Relaxed structures: amorphous Si51B22Ti14Mg13 oxide

A learned potential made each cell by melting and quenching, and DFT then relaxed it at 0 K.

A cell of the glass, with its volume free (B8Mg5O65Si19Ti5), relaxed in r2SCAN+rVV10:
102
Lattice="11.2376 0 0 0 11.2376 0 0 0 11.2376" pbc="T T T"
O 7.541 8.068 0.027
B 6.3 8.222 0.105
O 5.066 8.399 0.164
O 7.248 3.614 0.44
B 10.668 2.81 0.648
O 10.729 7.29 0.583
O 0.494 10.208 0.561
Si 1.171 0.477 0.669
O 0.051 1.626 0.854
Si 5.902 2.94 0.949
Si 3.485 4.315 1.002
O 2.705 2.916 1.29
O 11.031 3.977 1.296
O 2.206 7.886 1.511
Ti 0.459 8.516 1.546
O 4.987 4.119 1.592
Ti 10.264 5.596 1.597
O 2.656 5.389 1.836
O 2.049 0.551 2.036
O 6.231 1.786 2.033
Si 2.966 6.836 2.491
O 4.563 6.963 2.525
Si 2.542 1.983 2.62
O 10.173 8.893 2.65
O 0.213 6.469 2.736
O 9 5.27 2.866
B 5.704 7.13 3.233
O 1.226 9.465 3.203
O 6.614 6.135 3.302
Si 5.479 1.222 3.35
O 3.942 1.697 3.355
O 5.633 10.857 3.437
O 1.543 2.632 3.698
O 5.966 8.324 3.836
O 3.513 9.461 3.854
Si 7.866 5.434 4.019
O 2.427 6.808 4.048
B 2.217 9.646 4.136
Ti 10.839 9.392 4.191
Si 5.081 9.598 4.259
Ti 0.704 6.334 4.44
O 10.247 11.083 4.487
O 6.126 1.775 4.695
O 7.328 4.053 4.658
O 0.371 4.61 5.018
O 8.742 1.927 5.082
Si 1.011 3.124 5.148
O 11.069 7.773 5.076
O 8.446 6.281 5.286
O 1.655 10.009 5.341
Si 7.321 2.606 5.363
Si 9.966 1.002 5.577
O 0.02 1.989 5.749
O 5.201 9.683 5.875
O 2.24 3.243 6.191
O 9.608 0.205 6.929
Si 8.67 5.964 6.857
O 6.934 2.479 6.955
O 4.721 3.239 7.03
O 8.974 4.377 7.048
O 5.288 7.181 6.976
O 3.083 8.625 7.047
Si 1.855 9.705 6.956
Si 4.719 8.71 7.102
O 9.977 6.757 7.37
O 0.434 8.982 7.362
B 5.656 2.346 7.48
Si 3.171 3.428 7.476
O 7.393 6.401 7.762
O 2.095 11.021 7.773
B 6.028 6.461 7.889
B 8.827 3.548 8.14
O 3.072 4.929 8.085
O 9.502 2.383 8.198
Si 10.948 7.758 8.16
O 5.329 1.391 8.4
Si 9.38 0.751 8.472
O 5.234 9.305 8.492
Mg 1.242 1.161 8.743
O 2.76 2.392 8.653
O 0.963 6.89 8.795
O 5.426 5.819 8.958
Mg 6.227 10.949 8.981
O 8.047 0.186 9.097
O 10.773 0.391 9.243
O 8.107 4.024 9.215
Si 3.845 5.603 9.331
O 10.114 8.458 9.347
B 1.959 7.618 9.401
O 3.237 7.091 9.579
O 1.869 8.902 9.807
Mg 0.14 9.898 9.836
Ti 3.965 1.326 9.914
Mg 3.892 9.151 10.055
O 4.584 10.999 10.283
O 2.069 0.783 10.577
Mg 9.171 7.365 10.634
O 3.593 4.733 10.669
Si 8.505 3.995 10.773
O 5.008 2.34 10.972
O 9.631 2.847 11
O 9.093 5.449 11.216

A cell of the glass, with its volume free (B8Mg5O63Si18Ti5), relaxed in r2SCAN+rVV10:
99
Lattice="10.8738 0 0 0 10.8738 0 0 0 10.8738" pbc="T T T"
O 8.655 5.525 0.007
O 0.67 2.434 0.444
Ti 7.147 6.143 0.453
O 4.286 6.612 0.854
O 9.979 7.698 0.873
Si 7.127 9.402 1.31
O 2.649 2.557 1.493
O 7.052 7.818 1.474
B 1.314 2.219 1.613
O 5.294 1.518 1.673
B 0.109 7.519 1.762
O 8.523 10.006 1.847
O 0.839 8.626 2.111
O 5.878 9.876 2.216
O 7.24 5.593 2.338
O 0.313 6.291 2.303
O 5.193 4.464 2.423
B 6.554 4.429 2.58
Ti 4.058 6.053 2.616
B 2.059 8.555 2.722
Si 5.629 0.483 2.842
O 0.792 1.758 2.776
Mg 4.055 2.885 2.797
O 7.251 3.317 2.896
O 2.667 7.334 2.862
B 9.131 9.679 3.049
O 2.594 9.729 3.146
O 2.774 4.845 3.258
Mg 7.235 7.303 3.434
O 10.11 10.519 3.506
O 7.007 0.805 3.643
Ti 1.294 5.827 3.747
O 4.322 0.286 3.774
Si 10.59 1.152 3.794
O 8.777 8.602 3.808
O 9.307 2.112 3.935
O 5.173 6.857 3.896
B 3.688 9.969 3.932
Si 7.705 2.232 3.99
O 4.667 2.722 4.567
O 10.708 5.11 4.683
O 4.137 9.083 4.848
O 1.625 7.019 5.1
O 0.459 1.034 5.238
Si 5.13 7.879 5.212
O 6.713 8.178 5.324
O 7.206 2.639 5.458
Si 5.6 2.941 5.795
Mg 8.524 8.757 5.809
O 8.265 5.543 5.867
Si 9.899 5.548 5.997
O 0.851 9.363 6.039
O 5.732 4.554 6.17
O 10.173 7.205 6.306
Si 0.898 7.765 6.299
Si 0.27 10.827 6.399
O 4.484 7.308 6.588
O 9.537 10.521 6.711
Si 7.046 5.121 6.894
O 5.305 2.136 7.163
O 10.389 4.606 7.209
O 3.525 0.566 7.322
O 0.948 0.576 7.732
O 1.652 7.412 7.671
B 4.773 1.033 7.801
O 6.588 6.399 7.765
O 8.007 1.451 7.984
O 7.631 4.09 7.961
Si 5.132 7.07 8.043
O 7.766 9.636 8.125
Si 8.799 0.049 8.19
Si 2.422 0.246 8.445
Si 8.009 2.821 8.836
Si 10.725 4.262 8.766
O 5.298 0.463 8.878
O 5.502 8.435 8.853
O 2.297 9.595 8.95
O 1.183 3.375 8.981
O 4.147 6.241 9.006
Si 1.477 8.209 9.088
O 9.574 3.133 9.275
O 10.749 8.339 9.27
Si 6.94 8.952 9.347
O 9.728 0.18 9.441
O 10.739 5.679 9.512
Mg 0.152 1.574 9.64
O 2.414 1.232 9.721
O 7.817 7.652 9.862
O 6.878 2.712 10.04
Ti 9.674 7.058 10.117
O 4.543 2.974 10.264
B 5.751 3.608 10.266
O 2.182 7.401 10.304
Si 3.348 6.272 10.427
Ti 2.497 3.05 10.456
O 6.014 4.898 10.549
Mg 5.507 1.164 10.607
O 2.656 4.839 10.697
O 6.827 9.946 10.658

A cell of the glass, with its volume free (B8Mg4O64Si19Ti5), relaxed in r2SCAN+rVV10:
100
Lattice="11.1537 0 0 0 11.1537 0 0 0 11.1537" pbc="T T T"
O 9.791 4.874 0.118
B 4.131 3.145 0.242
O 3.194 10.814 0.693
Si 4.6 10.046 0.859
Si 1.608 10.891 0.967
Si 0.464 8.185 1.092
O 3.662 3.899 1.334
O 0.835 6.617 1.41
Si 11.001 2.089 1.457
O 10.041 8.264 1.532
O 5.674 11.086 1.472
Ti 10.728 5.301 1.58
O 1.103 1.09 1.711
O 1.173 9.514 1.736
O 4.425 8.792 1.82
O 0.163 3.61 1.994
O 9.728 1.478 2.274
O 4.142 6.29 2.332
Si 3.662 4.783 2.646
Si 6.051 0.271 2.996
O 7.138 1.463 2.994
O 9.601 5.93 2.965
Si 4.155 7.743 3.008
O 2.166 4.987 3.322
Ti 9.722 8.12 3.346
Si 8.638 1.851 3.385
O 2.766 8.122 3.717
O 6.692 10.132 3.723
O 4.707 0.764 3.774
O 8.725 3.411 3.751
O 4.632 4.125 3.771
O 9.883 9.881 3.798
B 1.396 4.129 4.031
O 0.144 7.675 4.102
O 5.388 7.838 4.051
O 8.061 7.915 4.201
O 1.916 2.881 4.272
O 0.515 0.621 4.399
Ti 9.571 4.819 4.451
Si 6.674 8.695 4.497
O 0.184 4.482 4.607
O 9.059 1.007 4.737
Si 1.581 8.078 4.815
Si 10.301 11.022 4.813
B 4.857 3.955 5.092
Si 1.463 1.652 5.189
Si 4.405 1.176 5.312
O 2.834 0.928 5.687
O 4.77 2.706 5.66
O 1.428 9.382 5.686
O 1.943 6.783 5.765
O 5.173 4.984 5.94
O 8.617 5.054 5.995
O 6.495 9.026 6.087
O 5.371 0.29 6.236
O 0.561 2.155 6.446
O 10.208 10.754 6.414
Mg 8.735 1.112 6.719
O 10.714 6.398 6.917
Si 6.221 10.339 7.024
O 8.598 2.901 7.085
B 8.638 4.201 7.106
Si 1.202 6.304 7.087
O 1.605 4.759 7.341
Mg 1.006 10.291 7.265
O 7.706 10.813 7.457
Ti 5.323 5.144 7.744
Mg 9.201 9.529 7.651
O 8.444 7.586 7.808
Si 0.7 2.375 8.051
B 2.572 4.116 8.07
Si 9.564 6.382 8.073
O 6.203 6.711 8.151
O 2.297 2.77 8.32
O 8.838 4.951 8.326
O 5.273 9.909 8.281
O 1.562 7.222 8.386
B 7.146 7.609 8.416
O 10.958 9.203 8.435
O 6.269 3.876 8.466
O 3.687 4.759 8.459
O 0.332 0.888 8.638
O 10.856 3.413 8.724
O 2.362 10.953 8.81
O 5.682 1.414 9.201
Mg 3.792 1.114 9.346
Si 0.374 7.938 9.251
O 6.969 8.642 9.301
O 10.319 6.843 9.426
B 5.78 9.368 9.424
B 1.23 0.162 9.458
Si 6.296 2.776 9.734
O 7.903 2.796 10.119
Ti 9.58 3.461 10.097
O 5.16 9.543 10.598
O 0.888 8.329 10.697
O 0.835 11.006 10.702
O 3.352 2.256 10.809
O 5.457 3.429 10.984
O 10.501 2.249 11.084

A cell of the glass, with its volume free (B8Mg5O63Si18Ti5), relaxed in r2SCAN+rVV10:
99
Lattice="10.834 0 0 0 10.834 0 0 0 10.834" pbc="T T T"
O 6.643 7.022 0.32
Mg 8.154 8.174 0.529
O 9.951 10.528 0.912
O 6.385 4.4 1.044
O 1.831 10.554 1.019
O 0.437 1.999 1.208
Si 3.415 10.229 1.201
O 7.351 9.783 1.303
Ti 8.046 0.483 1.421
O 0.003 6.469 1.421
Si 0.456 0.368 1.516
O 4.285 0.721 1.55
O 1.723 4.436 1.612
B 9.601 5.984 1.863
O 2.597 6.933 1.905
O 6.909 1.892 1.962
O 8.568 6.812 1.963
Si 1.369 5.949 2.112
Si 1.276 2.99 2.163
O 9.53 4.619 2.177
Mg 6.66 6.188 2.159
Si 6.367 3.354 2.321
O 3.652 9.216 2.437
Si 4.048 1.747 2.739
O 2.486 2.13 2.737
O 4.791 3.156 2.672
Si 3.718 7.657 2.858
O 5.101 6.941 2.978
O 0.367 0.184 3.115
O 9.109 2.14 3.254
Si 9.657 3.674 3.473
O 7.001 4.3 3.46
O 0.463 3.343 3.562
O 1.045 5.974 3.759
O 7.916 10.798 3.952
O 4.284 1.049 4.212
O 2.959 7.655 4.392
Si 8.643 1.292 4.586
Si 0.462 0.038 4.701
O 9.21 4.244 4.884
Mg 1.566 4.328 4.938
Ti 0.772 7.481 4.942
O 8.025 8.653 4.922
B 7.409 9.87 4.901
O 0.602 9.268 4.975
O 1.764 0.795 5.277
O 3.148 3.094 5.255
O 9.979 0.73 5.355
Si 3.206 1.447 5.392
O 3.566 5.289 5.385
O 9.981 7.017 5.423
O 7.604 2.146 5.451
B 4.189 4.033 5.497
Ti 7.418 4.346 5.48
O 7.406 6.201 5.459
O 5.445 3.687 5.748
Si 3.475 6.884 5.756
Si 8.426 7.38 5.832
O 6.459 10.237 5.781
Mg 5.926 1.348 6.072
O 1.852 6.944 6.469
O 0.851 3.957 6.564
O 4.592 7.532 6.585
O 4.033 1.108 6.705
Mg 5.752 8.985 7.163
O 7.858 4.367 7.254
O 8.426 7.834 7.419
O 4.246 9.953 7.965
B 3.679 0.443 8.056
O 6.475 1.401 8.062
Si 0.863 4.007 8.127
O 8.349 10.732 8.128
B 7.871 1.176 8.159
O 8.777 2.178 8.205
Si 1.32 6.894 8.156
O 10.58 7.254 8.154
O 2.248 0.42 8.254
B 9.405 7.921 8.407
Si 8.729 3.776 8.478
O 1.66 5.391 8.621
B 1.314 1.254 8.749
O 10.208 4.315 8.687
O 1.432 2.632 8.799
O 2.109 8.104 8.789
O 5.774 8.067 8.888
O 4.296 1.282 9.054
B 5.52 1.781 9.06
O 0.15 0.628 9.24
Ti 3.827 8.598 9.266
O 5.773 5.294 9.404
O 9.21 8.648 9.585
Ti 9.438 10.669 9.656
O 8.056 4.124 9.906
Si 5.622 6.834 9.944
O 5.846 2.703 9.999
Si 6.491 4.14 10.261
O 4.053 7.04 10.272
O 8.23 0.928 10.497
O 3.929 9.722 10.635

A cell of the glass, with its volume free (B8Mg5O63Si18Ti5), relaxed in r2SCAN+rVV10:
99
Lattice="10.8407 0 0 0 10.8407 0 0 0 10.8407" pbc="T T T"
B 10.811 9.09 0.126
O 0.839 3.719 0.37
O 6.131 0.13 0.494
O 2.397 0.776 0.559
O 8.061 7.969 0.977
B 10.726 3.072 1.148
O 4.325 9.049 1.114
O 6.145 2.659 1.166
O 9.499 3.654 1.151
O 10.67 9.58 1.373
O 3.212 2.918 1.54
O 3.113 6.644 1.51
Mg 2.61 4.818 1.662
Si 5.318 10.241 1.694
O 0.18 1.975 1.869
O 7.809 5.468 1.857
O 5.717 6.996 1.931
Si 3.01 1.376 1.987
Si 7.315 6.98 1.982
Si 4.219 7.619 2.007
O 4.315 0.488 2.278
Si 8.728 4.272 2.42
Si 6.187 3.004 2.77
O 6.32 9.647 2.774
Si 10.384 9.588 2.969
O 7.762 3.187 3.098
O 5.374 4.39 3.176
O 2.219 1.405 3.381
Si 0.605 1.544 3.4
O 8.829 9.803 3.35
O 1.742 4.621 3.485
O 9.705 4.869 3.543
O 7.743 7.503 3.539
O 3.981 8.259 3.501
O 0.187 8.229 3.566
O 0.174 0.031 3.668
O 5.667 1.923 3.819
Si 7.458 9.135 3.784
O 0.035 2.612 4.426
Ti 0.511 4.419 4.626
Si 5.262 4.982 4.689
Mg 8.886 6.165 4.745
O 4.115 6.077 4.849
Si 3.706 7.643 4.97
O 6.771 5.539 5.096
Si 0.572 7.751 5.094
O 0.004 6.248 5.254
O 6.971 9.345 5.295
O 2.16 7.814 5.37
Ti 5.494 1.731 5.645
O 4.753 0.058 5.669
O 4.955 3.794 5.748
O 10.52 8.702 6.047
O 4.665 8.323 6.085
O 7.07 1.399 6.169
Si 5.611 9.638 6.179
B 7.267 5.503 6.424
O 8.574 5.213 6.518
O 3.13 2.645 6.596
O 0.797 3.911 6.608
O 0.757 1.266 7.04
B 4.181 3.541 7.036
Si 1.634 2.643 7.232
O 6.428 5.903 7.404
B 10.287 1.158 7.465
O 9.401 2.167 7.63
Mg 9.829 4.088 7.552
O 5.23 2.618 7.68
O 6.172 9.93 7.693
Mg 7.887 0.75 7.791
O 3.809 4.664 7.815
Ti 10.052 8.848 7.82
O 9.741 10.741 7.79
O 8.45 8.223 8.032
O 0.393 7.517 8.363
B 6.165 2.814 8.638
O 1.889 2.625 8.861
B 5.516 9.501 8.903
Si 6.526 5.589 8.997
O 6.67 3.973 9.098
Si 3.688 5.458 9.224
O 2.734 6.766 9.153
O 4.262 9.767 9.178
O 6.747 1.69 9.334
O 10.406 4.48 9.282
O 5.137 6.04 9.657
O 7.758 6.274 9.743
Si 1.264 7.187 9.655
O 6.42 8.827 9.732
Ti 8.02 8.073 9.926
O 9.821 9.017 10.042
O 4.433 1.959 10.159
B 0.288 4.773 10.298
Ti 2.76 2.619 10.437
O 3.179 4.471 10.407
O 1.291 8.641 10.551
Mg 2.99 9.828 10.586
O 0.707 6.051 10.688
Si 5.885 1.626 10.779

A cell of the glass, with its volume free (B8Mg4O64Si19Ti5), relaxed in r2SCAN+rVV10:
100
Lattice="11.092 0 0 0 11.092 0 0 0 11.092" pbc="T T T"
O 4.153 6.548 0.105
O 4.3 1.12 0.311
O 8.948 0.772 0.399
O 1.341 4.77 0.352
Si 9.52 6.099 0.827
O 2.258 8.255 0.762
O 8.06 5.536 0.969
Si 7.821 10.814 0.97
O 4.309 4.044 1.093
B 0.436 4.161 1.199
Ti 10.687 1.346 1.286
O 9.792 7.582 1.419
O 6.573 0.546 1.526
O 0.633 2.86 1.505
O 10.421 4.885 1.612
Si 3.301 7.355 1.606
Si 4.933 0.766 1.701
Mg 8.318 3.879 1.853
O 8.433 9.828 2.084
O 0.114 10.991 2.181
O 9.344 2.217 2.411
O 2.641 6.078 2.351
O 4.353 10.588 2.509
Si 4.837 3.6 2.55
O 4.318 8.042 2.568
Si 9.232 8.531 2.622
O 4.75 2.034 2.734
O 6.415 4.072 2.688
B 0.153 10.233 3.339
B 2.808 5.205 3.4
O 10.513 9.087 3.456
O 3.939 4.454 3.582
O 8.298 7.651 3.586
Ti 4.645 9.49 3.943
Si 9.543 2.59 4.015
O 8.564 3.958 3.986
O 11.041 3.184 4.189
Si 6.988 4.286 4.247
O 1.781 5.036 4.267
O 0.941 10.66 4.342
O 5.882 8.249 4.622
O 6.817 5.787 4.714
Si 7.186 7.36 4.733
O 5.664 10.836 4.791
O 9.18 1.478 5.042
O 6.184 3.219 5.073
O 3.185 9.568 5.093
Si 0.85 4.076 5.158
Si 1.8 10.189 5.623
B 6.585 11.041 5.73
O 10.973 5.13 5.941
O 7.628 10.151 6.019
O 3.954 2.028 6.226
O 1.583 3.132 6.232
O 7.917 7.546 6.193
O 6.658 1.061 6.543
O 1.867 0.433 6.571
O 1.022 9.107 6.559
Ti 5.555 2.667 6.7
Mg 8.629 1.47 6.856
Si 2.482 1.941 6.87
B 10.597 5.753 7.04
Si 8.045 8.944 6.986
O 8.04 3.363 7.16
O 5.202 4.383 7.329
O 9.589 9.197 7.363
O 10.948 6.95 7.498
Si 11.041 8.57 7.628
B 8.264 4.508 7.716
O 9.71 4.981 7.931
O 10.226 1.166 8.156
O 7.45 5.425 8.29
O 7.16 8.904 8.346
O 2.458 1.931 8.479
Si 5.847 5.229 8.502
O 5.506 2.101 8.629
O 5.119 6.675 8.613
Mg 0.993 0.668 8.883
B 6.376 1.101 8.885
O 7.732 1.195 9.02
O 0.342 8.998 9.144
O 5.715 10.974 9.133
O 0.775 4.468 9.171
O 2.919 7.927 9.232
Si 10.291 4.722 9.497
Mg 3.882 1.039 9.592
Si 6.462 9.601 9.611
Ti 9.456 1.56 9.699
Si 4.365 7.5 9.747
O 2.427 10.647 9.802
O 3.055 4.586 9.85
O 9.505 3.426 10.037
O 5.651 4.638 10.018
B 1.728 4.575 10.155
O 5.268 8.714 10.243
Ti 1.859 9.057 10.194
O 10.081 6.053 10.368
O 0.036 1.174 10.566
Si 4.305 4.853 10.849
O 7.51 9.868 10.78
